Relaxed structures: Fd-3m Lu2Ti2O7(100) on R-3c Al2O3(01-12)

1 cell of Lu2Ti2O7(100) on 2 of Al2O3(01-12), with [01-1] along [20-2-1]; the film is strained by +2.9% and −4.4% in the plane and +0.8% along its normal. The learned potential PET-MAD placed the film on the substrate, for up to three pairs of terminations. DFT then relaxed up to 6 Å on each side of the interface, with the rest of the substrate held and the rest of the film rigid, and the same atoms of each slab alone.

The interface (40 Al, 16 Lu, 116 O and 16 Ti atoms), relaxed in r2SCAN+rVV10:
188
Lattice="4.7491 5.1145 0 -4.7491 5.1145 0 0 0 53.76" pbc="T T F"
O -0.766 3.574 7.178
O -1.608 6.132 7.176
O 3.141 6.132 7.176
O -0.766 8.689 7.178
Al -2.239 2.68 7.585
Al -0.135 5.237 7.585
Al 4.614 5.237 7.585
Al -2.239 7.795 7.585
O 0.93 1.597 8.091
O -3.304 4.154 8.091
O 1.445 4.154 8.091
O 0.93 6.712 8.091
Al 0.019 3.032 8.867
Al -2.392 5.589 8.866
Al 2.357 5.589 8.866
Al 0.019 8.146 8.867
O -1.639 2.291 9.315
O -0.735 4.849 9.316
O 4.014 4.849 9.316
O -1.639 7.406 9.315
O 0.736 3.118 10.592
O -3.111 5.676 10.592
O 1.638 5.676 10.592
O 0.736 8.232 10.592
Al -0.001 4.905 10.979
Al -2.373 7.463 10.978
Al 2.376 7.462 10.978
Al -0.001 10.02 10.979
O -0.92 1.233 11.686
O -1.454 3.791 11.686
O 3.295 3.791 11.686
O -0.92 6.348 11.686
Al 0 2.676 12.394
Al -2.375 5.233 12.394
Al 2.375 5.233 12.394
Al 0 7.79 12.394
O 1.647 1.909 12.749
O -4.022 4.466 12.749
O 0.727 4.466 12.749
O 1.647 7.023 12.749
O -0.727 2.763 14.094
O -1.647 5.32 14.094
O 3.102 5.32 14.094
O -0.727 7.878 14.094
Al 0 4.553 14.45
Al -2.374 7.11 14.45
Al 2.374 7.11 14.45
Al 0 9.668 14.45
O 1.454 3.438 15.158
O -3.829 5.995 15.158
O 0.92 5.995 15.158
O 1.454 8.553 15.158
Al 0 2.323 15.866
Al -2.374 4.881 15.866
Al 2.374 4.881 15.866
Al 0 7.438 15.866
O -0.727 4.114 16.221
O -1.647 6.671 16.221
O 3.102 6.671 16.221
O -0.727 9.228 16.221
O 0.727 2.411 17.566
O -3.102 4.968 17.566
O 1.647 4.968 17.566
O 0.727 7.525 17.566
Al 0 4.201 17.921
Al -2.374 6.758 17.921
Al 2.374 6.758 17.921
Al 0 9.315 17.921
O -1.455 3.088 18.625
O -0.922 5.638 18.628
O 3.834 5.65 18.614
O -1.457 8.198 18.617
Al 0.005 1.975 19.333
Al -2.377 4.528 19.346
Al 2.373 4.529 19.314
Al -0.006 7.081 19.338
O 0.734 3.76 19.717
O -3.105 6.314 19.725
O 1.643 6.318 19.695
O 0.725 8.874 19.706
O -0.737 2.076 21.017
O 3.124 4.616 20.969
O -0.732 7.12 21.02
O -1.66 4.586 21.052
Al 0.007 3.87 21.43
Al 2.351 6.411 21.404
Al 0.002 8.949 21.418
Al -2.366 6.377 21.453
O 0.952 5.263 22.14
O 1.441 7.836 22.113
O 1.465 2.709 22.219
O -3.828 5.301 22.18
Al -0.105 1.647 22.71
Al 2.505 4.232 22.682
Al -2.385 4.145 22.811
Al -0.058 6.801 22.828
O 3.135 5.921 23.136
O -0.779 8.476 23.09
O -0.681 3.368 23.233
O -1.582 5.829 23.224
O 0.524 6.456 24.498
O -2.815 3.937 24.576
Lu -0.843 4.864 25.068
Ti 1.493 7.589 25.533
O -1.612 2.779 26.608
O -1.669 5.666 26.847
O 1.107 5.702 26.762
O 0.48 8.361 26.803
O 1.043 2.967 27.181
Ti -0.374 1.996 27.795
Ti 1.975 4.517 27.799
O 3.585 5.383 27.752
Lu -2.711 4.299 28.007
Lu -0.34 6.776 28.047
O 0.794 0.915 29.158
O -1.124 2.985 29.197
O -1.866 8.194 29.176
O 1.107 5.263 29.304
O 0.884 8.135 29.36
O -1.473 5.572 29.69
Ti -2.737 6.922 30.313
Ti -0.254 4.354 30.478
Lu -0.306 9.353 30.53
Lu 2.02 7.004 30.632
O 0.882 3.067 31.301
O -1.479 3.486 31.719
O -3.456 5.614 31.7
O 0.469 5.636 31.701
O 3.257 5.624 31.709
O -1.501 7.768 31.719
O 0.884 8.183 32.115
Lu -0.305 1.787 32.962
Ti -2.678 4.347 32.962
Lu 2.067 4.345 32.961
Ti -0.305 6.904 32.959
O -1.492 5.626 33.808
O -1.901 3.08 34.221
O 0.882 3.067 34.214
O -3.877 5.207 34.204
O 0.896 6.046 34.202
O -1.085 8.169 34.222
O 3.256 5.623 34.622
Lu -0.303 4.349 35.465
Lu -2.68 6.902 35.465
Ti 2.07 6.905 35.465
Ti -0.308 9.458 35.463
O 0.882 8.182 36.308
O 0.469 0.521 36.708
O -1.501 2.653 36.726
O -1.492 5.625 36.716
O 1.293 5.614 36.707
O -1.479 8.6 36.726
O 0.884 3.069 37.122
Ti -0.305 1.789 37.966
Lu -2.682 4.345 37.968
Ti 2.071 4.347 37.969
Lu -0.305 6.902 37.969
O 3.257 5.626 38.815
O -1.085 3.055 39.229
O 2.848 3.08 39.228
O 0.873 5.207 39.211
O -3.853 6.046 39.209
O 0.882 8.181 39.221
O -1.493 5.623 39.629
Ti -2.678 6.918 40.356
Lu -0.307 9.47 40.442
Lu 2.047 6.876 40.512
Ti -0.307 4.33 40.572
O 0.913 3.082 41.149
O 3.268 5.585 41.647
O -3.447 5.678 41.696
O -1.495 7.795 41.684
O 0.5 5.605 41.869
O -1.392 3.471 41.981
O 0.963 8.169 42.141
Ti -2.713 4.587 42.945
Ti -0.418 7.086 42.931
Lu -0.318 1.68 43.035
Lu 2.048 4.293 42.974
O -1.449 5.701 43.844
O 0.912 2.962 44.148
O -3.991 4.997 44.12
O -0.984 8.269 44.169
O 2.939 5.805 44.338
Ti 4.026 4.805 45.545
Lu -2.664 7.069 45.507
O 0.409 0.819 46.389
O 3.025 3.627 46.49

The strained slab of Fd-3m Lu2Ti2O7(100) alone (16 Lu, 56 O and 16 Ti atoms), relaxed in r2SCAN+rVV10:
88
Lattice="4.7491 5.1145 0 -4.7491 5.1145 0 0 0 35.84" pbc="T T F"
O 0.411 6.272 6.922
O -2.182 3.456 7.046
Lu -0.514 4.611 7.908
Ti 1.432 7.431 7.867
O 0.374 8.371 9.099
O 1.107 5.754 9.237
O -1.647 5.586 9.327
O -1.849 2.631 9.351
O 0.777 3.166 9.489
Ti -0.484 2.05 10.346
Lu -2.923 4.29 10.345
Ti 1.929 4.547 10.33
O 3.557 5.357 10.346
Lu -0.396 6.837 10.482
O 0.756 0.978 11.627
O 2.755 3.109 11.571
O -1.171 3.041 11.761
O 1.05 5.337 11.776
O 0.779 8.197 11.802
O -1.507 5.689 12.193
Ti -2.791 6.981 12.806
Ti -0.339 4.428 12.955
Lu -0.363 9.473 12.98
Lu 1.941 7.093 13.111
O 0.817 3.156 13.776
O -1.544 3.575 14.194
O -3.521 5.703 14.175
O 0.404 5.725 14.176
O 3.192 5.713 14.184
O -1.566 7.857 14.194
O 0.819 8.272 14.59
Lu -0.37 1.876 15.437
Ti -2.743 4.436 15.437
Lu 2.002 4.434 15.436
Ti -0.37 6.993 15.434
O -1.557 5.715 16.283
O -1.966 3.169 16.696
O 0.817 3.156 16.689
O -3.942 5.296 16.679
O 0.831 6.135 16.677
O -1.15 8.258 16.697
O 3.191 5.712 17.098
Lu -0.368 4.438 17.94
Lu -2.745 6.991 17.941
Ti 2.005 6.994 17.94
Ti -0.373 9.547 17.938
O 0.817 8.271 18.783
O 0.404 0.61 19.183
O -1.566 2.742 19.201
O 3.205 3.575 19.201
O -1.557 5.713 19.191
O 1.228 5.703 19.183
O 0.819 3.158 19.597
Ti -0.37 1.878 20.441
Lu -2.747 4.434 20.443
Ti 2.006 4.436 20.444
Lu -0.37 6.991 20.444
O 3.192 5.715 21.29
O 0.831 1.021 21.684
O -1.15 3.144 21.704
O 2.783 3.169 21.703
O 0.807 5.296 21.686
O 0.817 8.27 21.696
O -1.557 5.712 22.105
Ti -2.743 7.007 22.831
Lu -0.372 9.559 22.917
Ti -0.372 4.419 23.047
Lu 1.982 6.965 22.988
O 0.848 3.171 23.624
O 3.203 5.673 24.122
O -3.512 5.767 24.171
O -1.56 7.884 24.159
O 0.435 5.694 24.344
O -1.457 3.56 24.457
O 0.898 8.258 24.617
Lu 1.983 4.382 25.45
Ti -2.778 4.676 25.42
Ti -0.483 7.175 25.406
Lu -0.383 1.769 25.511
O -1.514 5.79 26.319
O 0.847 3.051 26.623
O -4.056 5.086 26.595
O -1.049 8.358 26.645
O 2.874 5.894 26.813
Ti 3.961 4.894 28.021
Lu -2.729 7.158 27.982
O 0.344 0.908 28.864
O 2.96 3.716 28.965

The interface (40 Al, 16 Lu, 116 O and 16 Ti atoms), relaxed in r2SCAN+rVV10:
188
Lattice="4.7491 5.1145 0 -4.7491 5.1145 0 0 0 53.76" pbc="T T F"
O -0.766 3.574 7.403
O -1.608 6.132 7.401
O 3.141 6.132 7.401
O -0.766 8.689 7.403
Al -2.239 2.68 7.81
Al -0.135 5.237 7.81
Al 4.614 5.237 7.81
Al -2.239 7.795 7.81
O 0.93 1.597 8.316
O -3.304 4.154 8.316
O 1.445 4.154 8.316
O 0.93 6.712 8.316
Al 0.019 3.032 9.092
Al -2.392 5.589 9.091
Al 2.357 5.589 9.091
Al 0.019 8.146 9.092
O -1.639 2.291 9.54
O -0.735 4.849 9.541
O 4.014 4.849 9.541
O -1.639 7.406 9.54
O 0.736 3.118 10.818
O -3.111 5.676 10.817
O 1.638 5.676 10.817
O 0.736 8.232 10.818
Al -0.001 4.905 11.204
Al -2.373 7.463 11.203
Al 2.376 7.462 11.203
Al -0.001 10.02 11.204
O -0.92 1.233 11.911
O -1.454 3.791 11.911
O 3.295 3.791 11.911
O -0.92 6.348 11.911
Al 0 2.676 12.619
Al -2.375 5.233 12.619
Al 2.375 5.233 12.619
Al 0 7.79 12.619
O 1.647 1.909 12.974
O -4.022 4.466 12.974
O 0.727 4.466 12.974
O 1.647 7.023 12.974
O -0.727 2.763 14.319
O -1.647 5.32 14.319
O 3.102 5.32 14.319
O -0.727 7.878 14.319
Al 0 4.553 14.675
Al -2.374 7.11 14.675
Al 2.374 7.11 14.675
Al 0 9.668 14.675
O 1.454 3.438 15.383
O -3.829 5.995 15.383
O 0.92 5.995 15.383
O 1.454 8.553 15.383
Al 0 2.323 16.091
Al -2.374 4.881 16.091
Al 2.374 4.881 16.091
Al 0 7.438 16.091
O -0.727 4.114 16.446
O -1.647 6.671 16.446
O 3.102 6.671 16.446
O -0.727 9.228 16.446
O 0.727 2.411 17.791
O -3.102 4.968 17.791
O 1.647 4.968 17.791
O 0.727 7.525 17.791
Al 0 4.201 18.146
Al -2.374 6.758 18.146
Al 2.374 6.758 18.146
Al 0 9.315 18.146
O -1.456 3.09 18.842
O 3.826 5.64 18.847
O -1.453 8.198 18.846
O -0.917 5.642 18.852
Al 0.004 1.972 19.549
Al -2.368 4.534 19.565
Al 2.371 4.519 19.559
Al -0.005 7.084 19.563
O -3.101 6.325 19.927
O 1.636 6.305 19.942
O 0.735 8.87 19.925
O 0.728 3.761 19.952
O -0.745 2.043 21.2
O 3.112 4.562 21.237
O -1.663 4.613 21.263
O -0.754 7.161 21.256
Al 2.368 6.401 21.649
Al 0.041 8.987 21.625
Al -0.018 3.85 21.674
Al -2.405 6.375 21.669
O -3.849 5.337 22.327
O 0.931 5.272 22.433
O 1.407 7.816 22.358
O 1.477 2.722 22.456
Al -0.13 1.658 22.932
Al -0.085 6.744 22.941
Al 2.482 4.216 22.976
Al -2.31 4.133 23.08
O -0.743 3.313 23.325
O 3.145 5.875 23.338
O -1.581 5.905 23.445
O -0.749 8.442 23.487
O -3.174 4.214 24.593
Ti 0.034 8.719 25.474
Lu -2.117 5.72 25.7
O -0.236 6.965 25.925
O 3.342 4.471 26.15
O 1.327 1.995 26.59
O -3.753 4.371 26.922
O -0.992 4.542 26.988
O 2.298 6.918 26.985
Lu -0.412 0.982 27.384
Ti 0.555 6.352 27.757
Lu 2.38 3.369 27.856
Ti -2.214 3.542 27.901
O -1.085 6.894 28.556
O 1.014 4.862 28.749
O -0.874 2.632 28.979
O 3.738 4.852 29.024
O 1.228 7.479 29.076
O -2.729 4.822 29.21
O 1.591 2.528 29.726
Ti -2 6.253 30.212
Ti 0.286 3.717 30.288
Lu 2.739 6.284 30.339
Lu 0.363 9.01 30.397
O -0.821 5.047 31.132
O -0.41 2.479 31.531
O 1.545 4.633 31.549
O -1.234 7.616 31.532
O 1.554 7.604 31.54
O -3.182 5.465 31.55
O 3.93 5.049 31.946
Ti 0.368 1.212 32.793
Lu -2.008 3.767 32.793
Ti 2.741 3.769 32.79
Lu 0.364 6.325 32.791
O 1.555 2.491 33.639
O -0.831 2.072 34.035
O -0.821 5.046 34.045
O -0.807 8.026 34.033
O 1.961 5.035 34.053
O -3.604 5.06 34.052
O 1.554 7.603 34.453
Lu 0.366 3.768 35.296
Lu -2.006 6.328 35.295
Ti 2.738 6.324 35.294
Ti 0.367 8.885 35.296
O 3.929 5.047 36.139
O -1.234 2.501 36.539
O 1.554 2.49 36.547
O -0.41 7.594 36.538
O -3.204 4.633 36.556
O 1.567 5.465 36.557
O -0.819 5.049 36.953
Lu 0.364 1.21 37.798
Ti -2.008 3.769 37.797
Lu 2.741 3.767 37.8
Ti 0.368 6.327 37.8
O 1.554 7.606 38.646
O -0.807 2.912 39.04
O -0.831 7.186 39.041
O -2.788 5.035 39.06
O 3.928 5.046 39.052
O 1.145 5.06 39.059
O 1.554 2.488 39.46
Lu 0.378 8.771 40.187
Ti 0.476 3.837 40.303
Ti -1.986 6.336 40.333
Lu 2.757 6.316 40.367
O -0.851 5.02 40.948
O 1.709 4.601 41.406
O -1.075 7.637 41.541
O 1.627 7.712 41.581
O -0.403 2.641 41.795
O 4.149 5.223 41.799
O -2.952 5.702 41.976
Ti 3.09 3.914 42.713
Lu -1.864 4.005 42.75
Ti 0.452 1.478 42.892
Lu 0.387 6.802 43.149
O 1.696 2.745 43.447
O 2.136 5.332 43.793
O -0.494 8.563 43.952
O -0.555 5.04 44.073
O 2.026 7.839 44.405
O -0.154 1.666 44.733
Lu 0.91 3.955 45.009
Ti 2.784 6.385 45.131
O 1.923 5.353 46.317

The strained slab of Fd-3m Lu2Ti2O7(100) alone (16 Lu, 56 O and 16 Ti atoms), relaxed in r2SCAN+rVV10:
88
Lattice="4.7491 5.1145 0 -4.7491 5.1145 0 0 0 35.84" pbc="T T F"
O -3.599 4.555 6.992
Ti 0.088 8.793 8.127
Lu -2.29 5.678 8.303
O -0.397 6.992 8.541
O 3.351 4.521 8.738
O 1.29 1.992 9.245
O -3.718 4.409 9.513
O -1.052 4.539 9.532
O 2.239 6.968 9.524
Lu -0.476 1.016 9.957
Ti 0.485 6.353 10.292
Lu 2.39 3.369 10.421
Ti -2.213 3.532 10.527
O -1.099 6.89 11.179
O 0.969 4.847 11.284
O -0.889 2.623 11.56
O 3.722 4.868 11.603
O 1.206 7.471 11.641
O -2.74 4.816 11.809
O 1.585 2.553 12.318
Ti -2.013 6.264 12.808
Ti 0.298 3.742 12.867
Lu 2.733 6.304 12.929
Lu 0.344 9.01 12.972
O -0.834 5.062 13.715
O -0.423 2.495 14.114
O 1.531 4.649 14.132
O -3.196 5.481 14.133
O -1.247 7.631 14.115
O 1.541 7.62 14.123
O 3.916 5.064 14.529
Ti 0.354 1.228 15.376
Lu -2.022 3.782 15.376
Ti 2.728 3.785 15.373
Lu 0.35 6.34 15.374
O 1.541 2.507 16.222
O -0.844 2.087 16.617
O -3.618 5.075 16.634
O -0.835 5.062 16.628
O 1.948 5.05 16.636
O -0.82 8.042 16.615
O 1.54 7.618 17.036
Lu 0.352 3.783 17.879
Lu -2.019 6.344 17.878
Ti 2.725 6.339 17.877
Ti 0.354 8.901 17.878
O 3.915 5.062 18.722
O -1.247 2.517 19.122
O 1.541 2.505 19.13
O -3.218 4.649 19.139
O 1.553 5.481 19.14
O -0.423 7.609 19.121
O -0.833 5.064 19.536
Lu 0.35 1.226 20.381
Ti -2.021 3.785 20.38
Lu 2.728 3.782 20.383
Ti 0.354 6.342 20.383
O 1.541 7.622 21.229
O -0.82 2.927 21.622
O -2.801 5.05 21.643
O 1.131 5.075 21.642
O 3.914 5.062 21.634
O -0.844 7.202 21.624
O 1.54 2.504 22.043
Lu 0.364 8.786 22.77
Ti 0.462 3.852 22.886
Ti -2 6.351 22.915
Lu 2.744 6.332 22.95
O -0.864 5.036 23.531
O 1.696 4.616 23.989
O -1.088 7.653 24.124
O 1.614 7.728 24.163
O -0.417 2.657 24.378
O 4.136 5.238 24.382
O -2.966 5.717 24.559
Ti 3.076 3.929 25.296
Lu -1.878 4.021 25.333
Ti 0.438 1.494 25.475
Lu 0.373 6.817 25.732
O 1.683 2.761 26.03
O 2.122 5.347 26.376
O -0.508 8.579 26.534
O -0.569 5.055 26.656
O 2.013 7.855 26.988
O -0.167 1.681 27.316
Lu 0.896 3.971 27.592
Ti 2.77 6.401 27.714
O 1.909 5.369 28.899
